Relaxed surfaces of RuSeTe (Pmn21)

Miller indices refer to the conventional cell with roughly a = 3.9 Å, b = 5.1 Å, c = 6.2 Å. A slab's termination, or an adsorbate's site, needn't be the most stable one. Unless it was free, the lattice is the bulk crystal's, which may come from another functional.

A (110) slab (10 Ru, 10 Se and 10 Te atoms), relaxed in r2SCAN:
30
Lattice="6.2261 0 0 0 6.439 0 0 0 28.1848" pbc="T T F"
Te 3.926 4.407 7.232
Se 5.389 1.223 7.378
Ru 3.195 0.316 8.016
Ru 6.158 3.415 8.088
Se 2.295 2.643 8.5
Te 0.814 5.852 8.488
Se 5.419 3.469 10.332
Te 3.944 0.226 10.367
Ru 3.147 2.591 10.958
Ru 0.021 5.723 11.018
Te 0.826 1.684 11.65
Se 2.313 4.912 11.645
Te 3.935 2.586 13.421
Se 5.442 5.789 13.432
Ru 0.026 1.671 14.119
Ru 3.139 4.966 14.065
Se 2.329 0.848 14.752
Te 0.822 4.051 14.764
Se 5.426 1.724 16.54
Te 3.939 4.952 16.535
Ru 3.135 0.913 17.167
Ru 0.034 4.045 17.227
Te 0.831 6.41 17.818
Se 2.306 3.167 17.853
Te 3.927 0.784 19.697
Se 5.408 3.993 19.685
Ru 3.045 3.222 20.097
Ru 0.082 6.32 20.169
Se 2.275 5.413 20.806
Te 0.813 2.229 20.953

A (001) slab (6 Ru, 6 Se and 6 Te atoms), relaxed in r2SCAN with the first 8 atoms held:
18
Lattice="3.9125 0 0 0 5.114 0 0 0 31.5932" pbc="T T F"
Te 1.956 2.377 11.931
Se 0 4.918 13.436
Ru 1.956 1.232 14.25
Te 0 2.737 15.044
Se 1.956 0.196 16.549
Ru 0 3.882 17.363
Te 1.956 2.377 18.157
Se 0 4.918 19.662
Se 0 4.907 7.274
Ru 1.956 1.099 8.143
Te 0 2.704 8.779
Se 1.956 0.18 10.318
Ru 0 3.884 11.13
Ru 1.956 1.236 20.484
Te 0 2.719 21.277
Se 1.956 0.177 22.778
Ru 0 3.853 23.482
Te 1.956 2.407 24.467
